Relaxed surfaces of MoSiGe (I4mm)

Miller indices refer to the conventional cell with roughly a = 3.3 Å, c = 8.0 Å. A slab's termination, or an adsorbate's site, needn't be the most stable one. Unless it was free, the lattice is the bulk crystal's, which may come from another functional.

A (321) slab (12 Ge, 12 Mo and 12 Si atoms), relaxed in r2SCAN with the first 14 atoms held:
36
Lattice="4.6207 0 0 -1.1301 10.2521 0 0 0 25.0695" pbc="T T F"
Si 3.536 6.649 10.591
Ge 1.176 7.917 10.884
Mo 3.481 9.21 11.182
Si 2.366 0.29 11.49
Ge 0.006 1.558 11.783
Mo 2.31 2.851 12.081
Si 0.066 4.184 12.388
Ge 2.326 5.452 12.681
Mo 0.01 6.745 12.979
Si 2.386 8.077 13.287
Ge 0.026 9.345 13.58
Mo 3.461 0.386 13.878
Si 1.216 1.719 14.185
Ge 3.476 2.987 14.478
Ge -0.066 2.784 7.273
Mo 2.228 3.893 7.733
Si 0.02 5.245 7.998
Ge 2.275 6.462 8.142
Mo -0.001 7.761 8.615
Si 2.389 9.098 8.853
Ge 1.124 0.133 9.021
Mo 3.471 1.443 9.418
Si 1.186 2.726 9.624
Ge 3.472 4.034 10.008
Mo 1.159 5.335 10.328
Mo 1.177 4.264 14.733
Si 3.52 5.58 15.098
Ge 1.166 6.897 15.411
Mo 3.47 8.153 15.65
Si 1.245 9.507 15.935
Ge -0.03 0.503 16.35
Mo 2.308 1.826 16.439
Si 0.086 3.18 16.793
Ge 2.341 4.308 17.235
Mo 0.093 5.684 17.337
Si 2.421 6.799 17.643

A (211) slab (10 Ge, 10 Mo and 10 Si atoms), relaxed in r2SCAN with the first 12 atoms held:
30
Lattice="4.6207 0 0 1.1702 6.4218 0 0 0 28.4572" pbc="T T F"
Ge 4.627 0.831 11.593
Mo 2.31 2.069 12.07
Si 4.686 3.346 12.561
Ge 2.326 4.56 13.028
Mo 4.631 5.798 13.504
Si 1.216 0.653 13.995
Ge 3.476 1.868 14.462
Mo 1.16 3.106 14.938
Si 3.536 4.383 15.429
Ge 1.176 5.597 15.897
Mo 2.31 0.414 16.373
Si 4.686 1.69 16.864
Ge 4.564 2.67 7.298
Mo 2.236 3.71 7.926
Si 4.649 5 8.352
Ge 2.283 6.206 8.677
Mo 3.468 1.045 9.245
Si 1.186 2.281 9.62
Ge 3.476 3.538 10.184
Mo 1.159 4.773 10.677
Si 3.517 6.046 11.103
Ge 2.336 2.909 17.329
Mo 4.647 4.136 17.766
Si 2.372 5.381 18.308
Ge 3.47 0.237 18.804
Mo 1.153 1.442 19.195
Si 3.562 2.772 19.665
Ge 1.193 3.852 20.257
Mo 3.565 5.185 20.528
Si 1.276 6.259 21.003

A (111) slab (10 Ge, 10 Mo and 10 Si atoms), relaxed in r2SCAN with the first 12 atoms held:
30
Lattice="4.6106 0 0 -2.3053 8.3343 0 0 0 25.2707" pbc="T T F"
Si 0 5.834 10.613
Mo 2.305 7.048 10.962
Ge 2.305 0.007 11.335
Si 0 1.348 11.721
Mo 2.305 2.562 12.07
Ge 0 3.855 12.442
Si 2.305 5.197 12.828
Mo 0 6.41 13.178
Ge 2.305 7.703 13.55
Si 2.305 0.711 13.936
Mo 0 1.924 14.285
Ge 2.305 3.217 14.658
Si 0 2.889 7.271
Mo 2.305 3.792 7.766
Ge 0 5.185 7.984
Si 2.305 6.417 8.474
Mo 0 7.655 8.879
Ge 0 0.624 9.044
Si 2.305 1.924 9.374
Mo 0 3.232 9.894
Ge 2.305 4.477 10.238
Si 0 4.559 15.061
Mo 2.305 5.754 15.366
Ge 0 7.097 15.942
Si 0 0.075 16.1
Mo 2.305 1.319 16.366
Ge 0 2.537 16.911
Si 2.305 3.853 17.165
Mo 0 5.147 17.502
Ge 2.305 6.03 18.201

A (104) slab (12 Ge, 12 Mo and 12 Si atoms), relaxed in r2SCAN with the first 14 atoms held:
36
Lattice="3.2602 0 0 0 15.3039 0 0 0 24.4804" pbc="T T F"
Ge 1.63 9.057 10.366
Si 0 11.176 10.702
Mo 1.63 13.226 10.925
Ge 0 0.016 11.219
Si 1.63 2.135 11.555
Mo 0 4.185 11.779
Ge 1.63 6.279 12.072
Si 0 8.398 12.409
Mo 1.63 10.448 12.632
Ge 0 12.541 12.925
Si 1.63 14.661 13.262
Mo 0 1.407 13.485
Ge 1.63 3.5 13.778
Si 0 5.62 14.115
Si 0 1.558 7.402
Mo 1.63 3.461 7.653
Ge 0 5.502 7.755
Si 1.63 7.795 8.127
Mo 0 9.754 8.504
Ge 1.63 11.763 8.64
Si 0 13.951 9.009
Mo 1.63 0.699 9.212
Ge 0 2.803 9.571
Si 1.63 4.919 9.801
Mo 0 6.938 10.025
Mo 1.63 7.687 14.372
Ge 0 9.764 14.613
Si 1.63 11.877 14.94
Mo 0 13.915 15.171
Ge 1.63 0.735 15.574
Si 0 2.966 15.724
Mo 1.63 4.894 15.921
Ge 0 6.931 16.455
Si 1.63 9.205 16.565
Mo 0 11.157 16.77
Ge 1.63 13.153 17.186
